Relaxed structures: amorphous SiO2/HfO2 with an oxide layer of 75% La and 25% Ge

Each slab has the added oxide between SiO2 below and HfO2 above. Learned potentials melted, quenched and relaxed it. DFT then relaxed only its middle, for up to 12 steps.

A slab (Ge2Hf24La6O109Si24), relaxed in r2SCAN:
165
Lattice="10.5 0 0 0 10.5 0 0 0 30" pbc="T T F"
O 6.974 1.133 5.458
O 4.211 0.313 5.639
O 9.504 0.503 5.648
O 8.792 3.213 5.648
O 1.548 0.157 5.682
Si 8.408 1.641 6.047
O 10.424 8.464 6.176
Si 5.689 0.572 6.309
O 9.564 5.928 6.296
Si 0.152 10.073 6.342
Si 2.854 0.858 6.355
O 3.076 2.492 6.429
Si 8.686 4.574 6.593
O 7.142 5.053 6.575
O 6.045 9.573 6.803
Si 9.586 7.378 7.073
O 4.683 4.481 7.192
O 8.088 7.968 7.173
O 5.433 1.809 7.345
Si 4.251 2.934 7.491
Si 5.97 5.375 7.639
O 8.391 1.663 7.682
O 5.741 6.997 7.718
Si 6.633 8.383 7.716
O 2.651 0.529 7.965
O 0.504 2.255 8.02
O 0.215 10.229 7.977
O 9.149 4.119 8.087
Si 9.465 2.589 8.483
Si 1.196 0.878 8.599
O 10.138 7.206 8.607
O 3.826 2.789 9.031
O 6.43 4.784 9.074
O 6.766 9.087 9.158
O 2.317 8.065 9.402
Si 0.766 7.542 9.731
O 9.089 2.258 10.028
O 4.496 9.765 10.076
O 1.147 0.701 10.207
Si 6.101 9.822 10.412
O 0.909 6.156 10.529
Si 3.389 8.651 10.522
O 6.777 0.79 10.58
Si 3.565 3.208 10.592
Si 6.13 4.691 10.648
O 0.122 8.728 10.634
O 2.069 3.803 10.925
O 4.565 4.457 10.908
Si 7.797 2.009 11.019
O 6.973 3.415 11.134
O 4.242 7.425 11.17
Si 0.959 9.964 11.294
O 6.556 6.094 11.407
O 3.847 1.923 11.515
Si 1.306 5.067 11.649
O 2.448 9.377 11.629
O 6.387 8.823 11.69
Si 5.653 7.378 11.99
O 10.458 4.537 12.374
O 8.352 1.771 12.489
O 0.253 10.425 12.634
O 2.277 5.758 12.758
Si 3.848 1.797 13.191
La 0.149 2.282 13.271
La 8.684 5.876 13.51
O 2.309 1.632 13.634
O 4.61 3.166 13.643
O 5.559 7.181 13.571
O 4.875 0.613 13.713
O 7.134 4.412 14.105
Si 1.887 6.536 14.161
O 0.344 7.013 14.188
La 6.796 2.152 14.313
O 2.711 7.915 14.33
La 0.759 9.526 14.814
La 4.965 5.103 14.905
O 9.438 1.115 14.998
La 4.565 9.035 15.126
O 2.378 5.435 15.299
O 0.088 3.569 15.514
O 8.471 6.827 15.483
O 2.716 10.141 15.825
O 5.461 2.96 16.194
O 4.726 7.066 16.422
O 2.587 2.775 16.628
O 7.946 3.109 16.607
Hf 9.676 2.12 16.668
Hf 1.435 4.323 16.738
Ge 9.491 7.104 16.831
O 10 8.809 16.797
O 0.693 0.724 17.14
Si 6.525 3.525 17.235
O 0.573 6.275 17.227
Hf 2.731 0.95 17.323
O 4.714 0.312 17.546
O 6.164 5.075 17.463
O 8.491 6.474 18.134
O 8.858 0.945 18.201
O 0.002 3.391 18.279
Hf 5.139 6.66 18.258
O 6.338 8.126 18.646
Hf 0.051 9.864 18.569
O 6.484 2.837 18.759
O 2.381 4.833 18.825
O 3.328 7.558 18.79
O 3.413 2.075 19.065
Hf 1.524 6.678 19.071
O 2.021 9.981 19.052
Hf 5.233 1.167 19.2
O 10.342 7.938 19.209
Si 8.548 0.94 19.788
Ge 9.08 6.616 19.769
O 7.076 0.301 19.933
O 4.927 5.055 19.948
O 0.085 5.629 20.142
Hf 10.173 3.689 20.217
Hf 3.236 3.622 20.268
O 8.263 4.974 20.286
O 9.724 10.487 20.285
Hf 3.21 8.878 20.393
Hf 6.495 8.87 20.443
O 4.759 10.197 20.436
Hf 6.511 4.046 20.468
O 8.536 2.362 20.649
O 1.413 2.894 20.843
O 8.175 7.674 20.845
O 5.034 2.588 20.923
O 1.775 7.569 20.898
O 4.914 7.716 20.929
O 3.177 3.72 22.549
O 3.181 8.967 22.544
O 6.689 8.968 22.546
O 10.184 8.968 22.545
O 6.688 3.718 22.552
O 10.185 3.72 22.552
O 3.179 1.191 22.744
O 6.685 1.19 22.741
O 10.181 1.192 22.747
O 3.183 6.44 22.745
O 6.681 6.438 22.741
O 10.18 6.439 22.745
Hf 1.431 2.307 23.036
Hf 4.932 2.304 23.028
Hf 8.433 2.308 23.034
Hf 1.431 7.554 23.027
Hf 4.933 7.555 23.029
Hf 8.432 7.556 23.027
Hf 3.18 4.968 24.136
Hf 6.681 4.971 24.135
Hf 10.181 4.969 24.138
Hf 3.18 10.216 24.131
Hf 6.684 10.219 24.131
Hf 10.181 10.216 24.132
O 1.433 3.672 24.512
O 4.928 3.673 24.5
O 8.437 3.674 24.511
O 1.434 8.919 24.501
O 4.933 8.923 24.5
O 8.435 8.922 24.502
O 1.431 0.862 24.562
O 4.932 0.864 24.554
O 8.431 0.866 24.561
O 1.43 6.116 24.559
O 4.933 6.116 24.562
O 8.428 6.117 24.559

A slab (Ge2Hf24La6O109Si24), relaxed in r2SCAN:
165
Lattice="10.5 0 0 0 10.5 0 0 0 29" pbc="T T F"
O 3.003 5.303 5.005
O 2.218 7.992 5.039
O 0.328 6.162 5.238
O 0.389 10.054 5.275
Si 1.937 6.441 5.543
O 3.007 0.001 5.568
O 3.948 2.685 5.559
O 8.006 0.011 5.696
O 5.602 4.932 5.785
O 9.13 8.247 5.764
Si 1.809 9.397 5.801
Si 4.059 4.326 5.851
O 8.254 5.712 6.003
Si 9.542 6.713 6.116
Si 9.46 9.825 6.059
Si 3.913 1.186 6.278
O 5.473 0.71 6.434
Si 6.841 5.403 6.783
Si 6.946 0.243 6.94
O 2.064 6.485 7.168
O 3.537 4.511 7.332
O 1.465 8.93 7.364
O 9.767 10.467 7.549
O 6.519 6.773 7.606
O 10.076 6.903 7.643
O 3.166 1.264 7.723
O 7.048 4.171 7.838
O 6.835 9.361 7.81
O 7.665 1.368 7.891
Si 1.074 7.456 8.004
O 1.242 4.437 8.458
Si 9.141 1.09 8.565
Si 6.793 7.977 8.665
O 3.548 9.101 8.672
O 10.055 2.446 8.801
Si 2.851 4.803 8.781
Si 3.281 0.203 9.012
Si 10.419 3.989 9.305
O 8.946 4.676 9.319
O 3.376 6.313 9.296
Si 7.42 4.101 9.395
O 1.787 0.321 9.631
O 0.969 7.357 9.614
Si 3.905 7.878 9.738
O 5.54 7.92 9.677
O 8.054 7.949 9.676
O 4.557 0.66 9.922
O 9.534 0.532 10.081
O 3.137 3.735 10.06
O 6.402 5.155 10.079
O 7.294 2.69 10.155
Si 0.635 0.681 10.715
O 0.396 4.813 10.701
Si 0.465 6.435 10.858
La 6.469 0.832 10.972
O 1.178 2.224 11.204
O 3.455 8.37 11.178
Si 8.145 7.767 11.304
Si 2.562 3.087 11.481
O 9.584 6.985 11.527
Si 5.987 5.611 11.563
O 4.411 5.901 11.692
O 6.935 6.871 11.903
O 0.643 10.126 11.886
O 1.61 6.628 11.993
O 8.081 9.208 12.057
O 3.59 2.091 12.356
Si 3.014 5.875 12.508
O 2.486 4.33 12.551
O 6.242 4.391 12.563
La 2.256 9.051 13.025
O 8.581 2.896 13.152
O 5.989 1.848 13.376
Ge 6.992 3.341 13.69
Si 4.361 1.851 13.8
O 9.861 0.678 13.929
O 3.202 6.706 13.851
Hf 9.11 9.26 13.906
O 0.282 8.248 14.057
O 3.972 0.323 14.267
Si 9.607 2.207 14.298
O 8.363 7.339 14.273
La 10.232 6.02 14.374
O 0.317 3.26 14.497
O 4.189 2.888 15.015
O 6.935 4.178 15.196
O 2.471 8.886 15.472
O 8.01 9.722 15.517
O 8.714 2.203 15.668
O 4.973 8.551 15.89
Ge 3.848 9.885 15.866
O 1.577 5.699 15.951
Hf 3.197 6.917 15.955
La 6.841 7.044 15.997
O 4.696 5.609 16.082
La 1.741 3.453 16.368
O 9.165 5.608 16.452
Hf 5.327 3.73 16.674
Hf 8.063 0.569 16.958
O 3.5 0.556 17.1
Hf 8.432 3.85 17.072
O 6.819 2.42 17.225
O 10.306 2.987 17.56
O 6.706 4.961 17.64
O 9.785 0.115 17.826
O 3.665 3.33 17.776
O 3.038 7.304 17.871
O 6.721 10.268 18.082
O 6.939 7.478 18.275
La 10.337 6.433 18.919
Hf 3.264 0.639 19.115
O 8.838 4.425 19.088
O 1.445 4.445 19.307
O 1.816 9.686 19.429
Hf 6.739 5.809 19.494
O 4.534 9.709 19.543
Hf 10.368 3.135 19.58
Hf 3.213 8.088 19.624
Hf 6.631 8.993 19.552
Hf 10.167 10.378 19.738
Hf 3.445 3.778 19.772
O 5.045 4.764 19.862
O 8.58 9.348 19.919
O 9.097 1.613 20.043
O 1.52 1.773 19.981
O 4.438 1.975 20.006
O 5.203 7.281 20.11
O 8.443 6.702 20.19
O 1.578 7.054 20.179
O 3.286 3.176 21.769
O 6.783 3.176 21.766
O 10.284 3.178 21.766
O 3.287 8.423 21.753
O 6.79 8.427 21.752
O 10.293 8.424 21.75
O 6.788 5.897 21.945
O 3.288 0.648 21.957
O 6.787 0.65 21.96
O 10.29 0.65 21.954
O 3.29 5.894 21.952
O 10.288 5.896 21.95
Hf 1.538 1.764 22.248
Hf 8.539 1.765 22.25
Hf 1.54 7.011 22.233
Hf 5.038 7.013 22.231
Hf 8.539 7.014 22.231
Hf 5.037 1.765 22.253
Hf 6.787 4.432 23.346
Hf 10.286 4.43 23.348
Hf 3.288 9.672 23.34
Hf 6.789 9.674 23.342
Hf 10.29 9.673 23.338
Hf 3.289 4.429 23.351
O 1.534 3.131 23.723
O 5.039 3.134 23.726
O 8.536 3.136 23.722
O 1.538 8.375 23.708
O 5.042 8.38 23.704
O 8.541 8.381 23.704
O 1.538 0.317 23.77
O 5.035 0.321 23.775
O 8.541 0.322 23.77
O 1.538 5.574 23.766
O 5.04 5.578 23.767
O 8.535 5.58 23.765

A slab (Ge2Hf24La6O109Si24), relaxed in r2SCAN:
165
Lattice="10.5 0 0 0 10.5 0 0 0 29" pbc="T T F"
O 2.867 2.865 5.135
O 5.545 3.432 5.102
O 0.218 3.483 5.097
O 0.972 0.906 5.233
O 7.656 1.917 5.17
O 0.403 8.743 5.29
O 8.999 10.304 5.29
O 10.279 6.094 5.407
O 8.203 4.44 5.506
Si 1.363 2.436 5.624
Si 7.058 3.302 5.718
O 2.228 7.192 5.82
Si 0.024 10.211 5.812
Si 9.795 4.607 5.857
Si 7.805 0.562 6.035
Si 4.264 2.882 5.981
Si 0.621 7.326 6.03
O 6.435 10.212 6.031
O 4.045 9.175 6.28
O 4.459 1.349 6.51
Si 3.308 7.849 6.829
Si 5.028 10.358 6.813
O 4.31 6.599 7.119
O 1.403 2.57 7.245
O 4.238 3.925 7.238
O 6.815 3.069 7.289
O 0.079 10.281 7.449
O 10.083 4.404 7.469
O 8.265 0.832 7.58
O 0.199 7.421 7.615
O 2.075 5.135 7.65
Si 3.682 5.298 7.872
Si 1.043 3.939 8.045
O 2.537 8.238 8.217
O 5.268 10.115 8.392
Si 9.358 0.05 8.501
Si 6.614 3.169 8.935
Si 1.137 7.777 8.89
O 8.663 9.201 8.999
O 6.897 4.723 9.324
O 3.974 5.586 9.422
O 1.35 3.585 9.546
O 9.914 1.03 9.646
O 5.191 2.666 9.581
O 7.699 2.344 9.819
O 1.278 6.452 9.841
Si 5.163 9.714 9.949
O 7.728 7.061 10.008
O 0.7 8.893 10.008
O 4.479 8.236 10.098
Si 7.963 8.621 10.334
Si 4.322 6.7 10.529
Si 9.08 2.077 10.575
Si 7.154 5.679 10.596
O 6.639 9.508 10.597
O 4.351 0.395 10.689
Si 4.39 2.038 10.895
O 9.967 3.377 10.92
O 2.897 2.627 11.105
Si 1.305 3.213 11.141
O 5.657 6.085 11.197
Si 1.628 6.279 11.41
O 9.03 8.739 11.536
Si 0.137 8.797 11.549
O 3.192 6.606 11.69
O 1.353 4.756 11.921
O 7.849 5.095 11.92
O 8.938 1.297 12.002
O 0.72 7.39 12.199
O 5.203 2.308 12.281
O 0.523 10.084 12.441
O 0.868 2.223 12.491
Si 10.316 1.003 12.868
O 6.895 7.746 13.147
La 9.718 4.385 13.355
La 6.054 5.624 13.591
Hf 5.149 1.816 14.229
Ge 6.139 8.678 14.341
O 5.778 10.368 14.33
O 9.832 1.093 14.381
O 4.635 7.716 14.593
O 5.031 3.801 14.791
O 8.032 4.277 14.959
O 3.446 1.469 15.126
O 10.2 5.924 15.067
O 0.406 3.324 15.506
O 6.559 1.981 15.711
O 6.133 5.934 15.94
O 6.958 8.505 15.909
O 1.043 10.196 16.018
O 2.796 6.265 16.097
Ge 4.017 7.472 16.237
Hf 10.473 1.377 16.288
Hf 6.454 3.908 16.309
La 0.709 7.744 16.343
Hf 9.681 4.578 16.515
O 3.071 8.884 16.589
Hf 2.897 0.378 16.665
La 2.649 3.972 16.666
La 6.932 0.076 16.914
O 1.693 1.799 17.393
Hf 7.066 6.983 17.383
O 8.991 7.554 17.377
O 9.246 2.638 17.482
O 9.267 0.134 17.572
O 4.977 4.011 17.639
O 7.901 4.969 17.664
O 0.516 5.331 17.693
O 5.012 7.611 17.698
O 4.611 0.832 17.805
O 0.71 8.041 18.736
O 2.827 4.75 18.8
O 7.117 8.61 18.875
O 7.119 1.062 19.077
Hf 9.027 1.392 19.225
Hf 9.334 8.36 19.223
O 6.391 6.168 19.385
Hf 4.7 4.732 19.514
Hf 5.225 1.443 19.652
O 6.432 3.454 19.747
Hf 7.889 4.738 19.743
Hf 5.307 8.178 19.717
La 1.308 6.001 19.789
O 9.168 6.509 20.133
O 4.527 10.005 20.131
O 4.004 2.929 20.228
O 9.179 3.214 20.163
O 3.971 6.667 20.207
O 9.326 10.136 20.188
O 0.142 1.324 21.832
O 5.391 1.323 21.83
O 0.144 4.824 21.833
O 5.394 4.825 21.832
O 0.143 8.323 21.831
O 5.394 8.323 21.832
O 2.864 1.322 22.026
O 8.115 1.321 22.026
O 2.864 4.82 22.027
O 8.116 4.82 22.027
O 2.865 8.319 22.027
O 8.115 8.321 22.027
Hf 3.978 3.07 22.315
Hf 9.23 3.07 22.315
Hf 3.98 6.57 22.317
Hf 9.229 6.572 22.316
Hf 3.978 10.071 22.314
Hf 9.229 10.071 22.314
Hf 1.393 1.319 23.415
Hf 6.642 1.319 23.416
Hf 1.393 4.819 23.418
Hf 6.643 4.819 23.417
Hf 1.393 8.318 23.417
Hf 6.643 8.319 23.416
O 0.097 3.073 23.789
O 2.539 3.069 23.841
O 5.347 3.073 23.787
O 7.789 3.069 23.84
O 0.096 6.574 23.791
O 2.538 6.567 23.84
O 5.346 6.573 23.791
O 7.788 6.569 23.839
O 0.097 10.073 23.789
O 2.538 10.069 23.838
O 5.346 10.074 23.788
O 7.788 10.069 23.838

A slab (Ge2Hf24La6O109Si24), relaxed in r2SCAN:
165
Lattice="10.5 0 0 0 10.5 0 0 0 29" pbc="T T F"
O 1.528 5.65 5.075
O 10.086 7.745 5.174
O 4.692 8.739 5.216
O 2.846 0.21 5.324
O 2.357 2.89 5.276
O 7.409 8.107 5.263
O 0.362 1.265 5.35
O 3.949 4.829 5.7
O 2.122 8.178 5.695
O 8.904 10.155 5.744
Si 1.901 1.433 5.838
Si 2.369 4.428 5.83
Si 0.961 7.053 5.756
Si 8.849 8.543 5.896
Si 3.306 9.261 5.922
O 8.444 2.309 5.976
O 6.804 4.389 5.988
Si 5.981 8.136 6.026
Si 9.491 1.085 6.196
Si 5.364 5.053 6.47
O 5.612 6.641 6.509
Si 8.04 3.655 6.799
O 9.398 4.539 7.051
O 1.598 4.3 7.285
O 0.579 6.617 7.274
O 6.166 9.104 7.334
O 1.927 1.31 7.471
O 8.875 8.168 7.47
O 3.611 9.394 7.522
O 9.86 1.13 7.783
Si 0.256 5.11 7.789
O 5.057 4.369 7.901
O 7.438 3.297 8.276
Si 4.966 9.235 8.413
Si 0.757 1.27 8.587
Si 6.18 4.058 9.032
Si 9.259 8.381 9.031
O 4.932 7.839 9.262
O 0.316 8.577 9.294
O 5.036 10.455 9.445
O 0.37 2.544 9.491
O 0.415 5.052 9.471
O 6.794 5.473 9.505
O 1.476 0.236 9.561
O 8.989 6.869 9.588
O 8.432 9.535 9.817
O 2.741 3.458 10.13
Si 1.19 3.661 10.233
O 5.337 3.53 10.312
O 2.654 8.26 10.32
Si 1.39 9.294 10.302
O 7.003 1.315 10.418
O 3.787 5.756 10.485
Si 7.782 6.244 10.479
Si 4.012 7.384 10.531
Si 5.576 0.529 10.879
Si 7.897 0.045 10.991
Si 3.976 4.197 10.964
Si 10.301 5.506 11.139
O 8.716 5.154 11.35
O 7.139 7.378 11.341
O 0.587 4.144 11.648
O 4.396 1.121 11.742
O 0.338 6.816 11.742
O 6.537 9.929 11.744
O 1.021 9.723 11.78
O 9.074 0.569 11.962
O 4.649 7.666 11.981
O 3.75 3.881 12.522
Ge 6.219 7.272 12.872
O 6.178 5.498 13.166
La 2.888 1.354 13.445
Si 9.484 0.817 13.55
La 0.878 8.294 13.461
O 2.835 9.43 13.694
O 0.493 1.287 13.838
O 7.877 7.518 13.776
La 8.071 4.34 14.014
O 8.395 1.853 14.19
O 9.301 9.784 14.219
O 5.289 7.705 14.393
La 4.188 5.119 14.496
O 2.042 6.376 14.615
O 4.777 0.203 14.681
Ge 4.193 9.036 14.719
Si 8.517 8.484 14.922
O 10.043 4.584 15.206
O 3.507 3.175 15.468
O 9.828 7.639 15.497
La 6.538 1.217 15.693
O 6.733 3.69 15.674
O 7.383 9.095 15.911
Hf 0.718 5.995 15.95
O 3.543 8.448 16.203
La 10.261 2.827 16.839
O 1.824 1.874 17.338
O 1.699 4.698 17.32
O 8.106 1.977 17.386
O 5.249 2.244 17.52
Hf 3.346 3.243 17.473
O 4.97 4.805 17.623
O 0.98 7.114 17.58
O 8.641 4.617 17.733
O 5.299 10.168 17.685
Hf 6.832 3.659 17.85
Hf 7.024 8.94 17.942
O 8.849 10.03 17.865
O 1.668 9.671 18.011
Hf 3.624 8.829 18.125
O 8.422 7.504 18.227
O 5.53 7.65 18.394
Hf 10.334 8.654 18.375
O 10.364 1.945 19.061
Hf 1.651 0.876 19.17
Hf 1.541 5.914 19.225
O 3.184 7.202 19.19
Hf 5.174 1.046 19.27
Hf 8.606 1.009 19.267
O 3.401 2.061 19.277
Hf 8.815 5.863 19.309
Hf 4.888 5.956 19.266
O 6.874 2.249 19.529
O 6.833 5.066 19.605
O 3.266 4.735 19.698
O 10.451 4.711 19.746
O 3.545 10.09 19.742
O 6.941 10.057 19.704
O 10.432 7.245 19.781
O 10.414 10.054 19.839
O 1.64 0.717 21.398
O 5.141 0.716 21.4
O 8.643 0.718 21.399
O 1.643 5.965 21.397
O 5.142 5.966 21.395
O 8.641 5.968 21.397
O 1.646 3.439 21.594
O 5.144 3.439 21.594
O 8.644 3.441 21.593
O 1.648 8.69 21.595
O 5.144 8.689 21.595
O 8.644 8.691 21.594
Hf 3.395 4.554 21.881
Hf 6.894 4.554 21.881
Hf 10.395 4.554 21.88
Hf 3.397 9.804 21.885
Hf 6.894 9.805 21.884
Hf 10.396 9.804 21.882
Hf 1.644 1.967 22.983
Hf 5.144 1.969 22.984
Hf 8.645 1.969 22.982
Hf 1.645 7.217 22.982
Hf 5.144 7.216 22.982
Hf 8.643 7.218 22.981
O 3.392 0.676 23.354
O 6.894 0.676 23.354
O 10.394 0.672 23.355
O 3.395 3.117 23.411
O 6.895 3.116 23.409
O 10.394 3.114 23.405
O 3.396 5.925 23.351
O 6.892 5.925 23.352
O 10.393 5.922 23.352
O 3.395 8.366 23.413
O 6.894 8.365 23.41
O 10.395 8.362 23.405

A slab (Ge2Hf24La6O109Si24), relaxed in r2SCAN:
165
Lattice="10.5 0 0 0 10.5 0 0 0 29" pbc="T T F"
O 2.196 9.582 5.002
O 3.457 1.497 5.141
O 4.907 9.695 5.161
O 2.229 6.995 5.287
O 3.56 4.339 5.385
O 10.252 8.343 5.518
Si 3.481 10.419 5.572
Si 1.383 8.343 5.721
O 7.583 8.795 5.772
Si 3.714 2.834 6.071
Si 2.72 5.62 6.051
Si 6.082 9.27 6.237
O 10.402 2.577 6.282
O 9.355 0.16 6.357
O 1.267 4.969 6.372
Si 9.071 9.065 6.428
O 5.261 2.635 6.592
Si 0.986 3.529 7.046
O 6.335 0.138 7.053
Si 9.438 1.567 7.138
O 5.471 8.047 7.101
O 2.467 2.821 7.168
O 3.37 10.364 7.213
O 7.912 2.169 7.291
O 3.667 6.087 7.298
O 1.453 8.596 7.327
Si 6.341 1.71 7.408
O 9.073 8.654 8.017
Si 4.519 7.212 8.11
Si 2.511 9.425 8.231
O 0.241 3.894 8.419
O 10.253 1.353 8.532
O 9.43 6.233 8.758
O 3.45 8.221 8.821
O 5.936 1.915 8.976
O 5.262 6.379 9.233
Si 9.022 7.686 9.298
O 1.764 10.239 9.367
Si 10.341 5.048 9.502
Si 0.742 0.945 9.739
O 4.038 4.104 9.84
O 1.745 2.212 9.979
O 1.304 5.686 9.997
O 7.564 7.415 9.961
Si 4.682 5.489 10.423
O 9.914 8.422 10.432
Si 5.693 1.615 10.537
Si 3.047 2.962 10.547
O 5.906 0.014 10.726
O 9.643 4.448 10.8
O 10.375 0.438 11.019
O 4.117 1.835 10.965
O 6.084 5.438 11.331
O 3.527 6.197 11.342
Si 7.094 6.825 11.401
O 6.603 2.52 11.548
Si 1.999 5.532 11.452
Si 9.727 9.537 11.615
O 2.396 3.895 11.727
O 5.998 8.004 11.808
Si 6.483 9.571 11.879
O 8.083 9.724 11.905
O 8.24 6.66 12.471
O 1.199 5.93 12.74
Ge 5.87 3.681 12.774
O 10.238 9.073 13.034
La 9.708 4.688 13.085
O 5.789 9.897 13.311
O 7.2 4.363 13.829
La 4.134 7.584 14.017
La 2.991 3.636 14.199
O 0.679 3.397 14.409
Si 5.6 0.447 14.545
O 4.29 1.388 14.451
O 2.267 8.804 14.491
O 3.849 5.583 14.556
La 8.717 8.339 14.565
O 6.993 1.249 14.676
O 6.43 6.937 14.807
Si 7.169 5.534 15.074
O 0.473 0.405 15.169
O 8.788 5.928 15.19
Si 1.289 9.523 15.537
O 5.218 10.068 15.872
Hf 0.507 2.179 16.038
O 2.477 2.403 16.086
O 9.158 2.982 16.147
O 0.117 8.538 16.141
Hf 7.31 2.307 16.364
O 6.856 4.681 16.428
Hf 3.859 1.139 16.632
O 5.333 2.627 16.599
O 8.176 9.252 16.715
O 2.342 10.043 16.723
La 9.211 4.964 17.498
O 7.169 0.82 17.674
O 0.954 3.865 17.82
O 0.479 1.586 18.073
Hf 9.484 8.617 18.127
La 6.126 9.129 18.074
O 0.141 6.876 18.236
O 3.943 7.786 18.218
O 3.756 4.943 18.271
O 7.83 7.217 18.284
O 3.699 2.458 18.412
O 7.478 3.185 18.375
Hf 5.469 3.795 18.358
O 4.168 10.492 18.358
Hf 2.547 9.275 18.681
O 0.588 9.651 18.693
Ge 2.384 3.891 18.883
O 5.882 5.487 19.426
O 8.905 10.428 19.404
Hf 7.585 1.482 19.632
Hf 3.999 6.544 19.713
Hf 0.245 0.848 19.922
O 9.17 5.297 19.871
O 2.123 5.443 19.888
O 5.948 0.332 20.037
O 2.308 0.284 20.065
Hf 4.116 1.237 20.054
Hf 0.346 6.372 20.132
Hf 7.495 6.49 20.098
O 5.596 2.845 20.189
O 9.325 2.31 20.349
O 2.228 2.847 20.315
O 5.775 7.827 20.287
O 2.276 7.931 20.258
O 9.297 7.892 20.308
O 0.496 4.561 21.902
O 3.995 4.56 21.903
O 7.498 4.562 21.902
O 0.496 9.809 21.884
O 3.993 9.808 21.884
O 7.495 9.809 21.886
O 0.498 2.038 22.093
O 4 2.036 22.092
O 7.499 2.038 22.094
O 0.496 7.283 22.085
O 3.998 7.284 22.087
O 7.497 7.283 22.085
Hf 2.249 3.152 22.388
Hf 5.748 3.152 22.389
Hf 9.248 3.154 22.388
Hf 2.247 8.401 22.369
Hf 5.748 8.4 22.368
Hf 9.248 8.399 22.369
Hf 0.498 0.563 23.471
Hf 3.998 0.562 23.471
Hf 7.499 0.563 23.473
Hf 0.497 5.819 23.481
Hf 3.997 5.82 23.482
Hf 7.497 5.82 23.483
O 2.248 9.775 23.837
O 5.746 9.774 23.835
O 9.25 9.773 23.836
O 2.249 1.713 23.908
O 5.75 1.712 23.911
O 9.248 1.712 23.91
O 2.245 4.528 23.857
O 5.747 4.528 23.857
O 9.246 4.528 23.858
O 2.246 6.969 23.902
O 5.747 6.97 23.904
O 9.247 6.969 23.904

A slab (Ge2Hf24La6O109Si24), relaxed in r2SCAN:
165
Lattice="10.5 0 0 0 10.5 0 0 0 29" pbc="T T F"
O 2.8 1.732 5.022
O 3.78 4.45 5.115
O 2.109 9.531 5.254
O 5.702 6.305 5.37
O 2.849 6.98 5.447
Si 3.501 2.99 5.804
Si 4.111 5.93 5.766
O 8.087 7.658 5.84
Si 2.239 0.499 5.952
Si 1.842 8.138 6.096
O 8.111 5.045 6.243
Si 7.133 6.383 6.242
O 0.204 7.961 6.152
O 4.866 2.257 6.294
O 0.777 1.049 6.379
O 9.102 10.183 6.358
Si 9.228 8.556 6.61
O 8.94 2.442 6.667
Si 9.775 1.052 6.967
O 2.535 3.349 7.069
O 3.264 0.193 7.234
Si 8.142 3.76 7.268
O 4.159 5.885 7.39
O 6.579 3.515 7.546
O 2.259 8.384 7.665
Si 5.511 2.351 7.769
O 6.653 6.576 7.784
O 4.837 8.443 7.798
Si 3.508 9.333 8.128
Si 5.133 6.892 8.233
O 8.918 8.432 8.2
O 6.283 1.079 8.414
O 9.939 0.973 8.586
Si 2.794 3.078 8.638
O 4.367 2.756 8.837
O 8.663 4.085 8.779
O 1.886 1.873 9.196
O 2.551 4.545 9.423
Si 0.619 0.975 9.698
O 4.354 6.578 9.684
Si 8.463 8.599 9.735
O 3.675 9.738 9.665
Si 6.95 0.827 9.869
O 8.02 10.144 9.901
O 1.68 7.21 9.95
O 6.508 4.564 10.101
Si 2.813 6.042 10.121
O 1.032 9.938 10.058
Si 7.876 3.782 10.19
O 7.142 7.755 10.214
O 7.688 2.166 10.289
O 9.753 8.175 10.628
Si 0.86 8.425 10.715
O 5.701 0.552 10.853
O 0.056 1.786 10.975
Si 4.438 10.075 11.052
O 8.503 4.007 11.717
La 4.994 4.408 11.652
O 2.976 5.735 11.704
Si 6.518 7.955 11.729
O 4.992 8.702 11.723
O 3.365 0.35 11.955
O 2.831 3.036 12.279
O 1.365 8.442 12.257
O 6.089 6.56 12.437
O 7.485 8.935 12.531
Si 0.06 2.065 12.55
Si 2.789 1.541 12.873
O 6.381 2.88 12.964
Si 7.986 3.15 13.03
O 0.513 6.067 13.038
O 9.006 1.762 13.085
O 1.22 1.096 13.207
O 0.351 3.485 13.223
Hf 2.01 4.775 13.412
Si 0.998 7.503 13.589
O 4.176 4.83 14.031
O 3.746 1.63 14.194
La 4.734 7.322 14.216
La 8.733 9.699 14.272
O 8.088 3.766 14.533
O 2.335 6.965 14.457
O 10.483 8.347 14.492
O 4.298 9.372 15.049
O 7.205 8.06 15.106
La 5.584 3.493 15.206
O 1.642 4.309 15.367
Ge 3.82 0.428 15.499
La 10.092 3.173 15.674
O 9.118 0.896 16.023
O 5.945 5.831 16.101
Ge 7.524 6.708 16.072
O 2.265 0.67 16.232
O 9.023 5.856 16.273
O 5.075 1.33 16.395
La 2.06 5.842 16.97
O 0.106 4.379 17.833
O 4.096 4.41 17.771
O 0.344 1.81 17.864
O 7.336 1.919 17.864
O 7.371 7.134 17.851
Hf 9.048 0.67 17.992
O 0.184 9.75 17.978
O 7.338 9.846 17.954
Hf 1.871 0.401 18.115
O 3.815 7.14 18.069
O 3.888 10.11 18.12
Hf 5.758 0.625 18.179
O 7.335 4.64 18.173
Hf 5.551 5.859 18.298
O 0.494 6.947 18.336
Hf 9.178 5.812 18.379
O 2.337 1.971 19.34
Hf 0.38 3.174 19.436
O 5.416 2.106 19.487
Hf 7.35 3.167 19.489
Hf 3.774 3.408 19.519
Hf 0.136 8.486 19.535
Hf 7.354 8.494 19.5
Hf 4.006 8.59 19.457
O 9.101 2.058 19.621
O 5.67 7.326 19.738
O 8.968 7.274 19.808
O 2.056 9.415 19.844
O 2.064 4.499 19.957
O 9.17 4.527 19.996
O 5.504 4.627 19.991
O 5.648 9.84 19.951
O 9.039 9.812 19.958
O 0.332 3.373 21.631
O 3.832 3.372 21.627
O 7.332 3.371 21.629
O 0.331 8.623 21.627
O 3.833 8.621 21.628
O 7.332 8.622 21.629
O 0.332 0.649 21.825
O 3.833 0.648 21.824
O 7.333 0.649 21.826
O 0.334 5.901 21.822
O 3.833 5.899 21.826
O 7.334 5.898 21.825
Hf 2.082 4.787 22.113
Hf 5.582 4.786 22.113
Hf 9.083 4.786 22.113
Hf 2.081 10.036 22.11
Hf 5.582 10.036 22.112
Hf 9.081 10.037 22.112
Hf 0.333 2.122 23.213
Hf 3.833 2.122 23.211
Hf 7.332 2.123 23.213
Hf 0.333 7.371 23.211
Hf 3.833 7.372 23.212
Hf 7.334 7.371 23.212
O 2.082 0.976 23.636
O 5.582 0.976 23.637
O 9.083 0.978 23.638
O 2.085 3.417 23.585
O 5.578 3.417 23.586
O 9.079 3.418 23.587
O 2.081 6.226 23.637
O 5.583 6.226 23.637
O 9.085 6.226 23.638
O 2.081 8.667 23.583
O 5.582 8.666 23.586
O 9.081 8.666 23.585
